Relaxed point defects in K2MoO4 (Fd-3m)

Each is one defect in a periodic cell, named by the atoms that it adds and removes. Nearby atoms may have rearranged, and its site needn't be the most stable one. Unless it was free, the lattice is the bulk crystal's, which may come from another functional.

One O vacancy (K24Mo12O47), relaxed in r2SCAN:
83
Lattice="9.9212 4.9606 -4.9606 14.8818 0 -14.8818 14.8818 19.8424 -14.8818" pbc="T T T"
O 37 22.104 -32.47
O 34.526 22.562 -29.963
O 32.091 20.045 -29.572
Mo 30.841 20.932 -28.686
O 29.955 20.045 -27.436
K 29.775 17.366 -27.275
O 29.539 12.62 -25.011
O 27.503 14.679 -25.018
O 29.564 22.562 -25.001
K 24.809 14.899 -24.8
K 27.299 17.371 -24.815
O 27.062 20.063 -24.577
Mo 26.052 11.173 -23.556
Mo 26.034 21.082 -23.553
O 25.025 10.152 -22.532
O 27.079 12.196 -22.533
O 25.007 20.052 -22.53
O 27.057 22.104 -22.527
K 22.335 9.942 -22.31
K 24.838 17.373 -22.325
O 22.552 12.638 -22.093
O 24.602 14.697 -22.093
Mo 23.571 13.672 -21.075
O 24.594 12.647 -20.051
O 24.585 22.542 -20.061
O 22.552 14.697 -20.043
K 22.313 7.457 -19.845
K 19.845 14.899 -19.837
K 22.32 17.373 -19.807
O 22.113 10.152 -19.621
O 20.065 12.198 -19.615
O 22.115 20.052 -19.638
Mo 21.089 11.173 -18.593
Mo 21.093 21.082 -18.611
O 20.065 10.143 -17.573
O 22.113 12.196 -17.566
O 20.069 20.063 -17.583
K 22.317 4.967 -17.359
K 19.856 7.446 -17.353
K 17.376 9.926 -17.368
K 19.831 17.371 -17.346
O 17.578 12.627 -17.151
O 19.626 4.754 -17.138
O 19.627 14.679 -17.142
Mo 18.607 3.735 -16.104
Mo 18.606 13.648 -16.123
O 17.595 4.769 -15.076
O 19.634 12.62 -15.107
O 17.585 14.667 -15.091
K 14.89 4.982 -14.874
K 17.362 7.469 -14.881
K 14.895 14.903 -14.869
K 17.37 17.366 -14.871
O 15.072 2.34 -14.691
O 17.141 10.163 -14.672
O 15.082 12.206 -14.682
Mo 16.112 11.186 -13.652
O 15.092 10.163 -12.623
O 17.133 12.214 -12.631
K 14.883 7.469 -12.402
K 12.396 9.926 -12.388
O 12.634 2.712 -12.179
O 14.687 4.769 -12.169
O 12.613 12.627 -12.185
O 14.673 14.667 -12.179
Mo 13.66 3.735 -11.157
Mo 13.641 13.648 -11.158
O 12.626 4.754 -10.138
K 9.926 4.966 -9.921
K 12.411 7.446 -9.907
O 10.134 2.267 -9.696
O 12.19 10.143 -9.698
O 10.148 12.198 -9.699
K 9.918 7.457 -7.45
K 7.445 0.056 -7.437
K 12.404 4.967 -7.447
O 7.662 2.715 -7.219
O 9.701 4.757 -7.239
Mo 8.687 3.742 -6.195
O 7.642 4.757 -5.181
K 4.961 4.966 -4.956
O 5.186 2.267 -4.748
O 2.703 2.712 -2.248
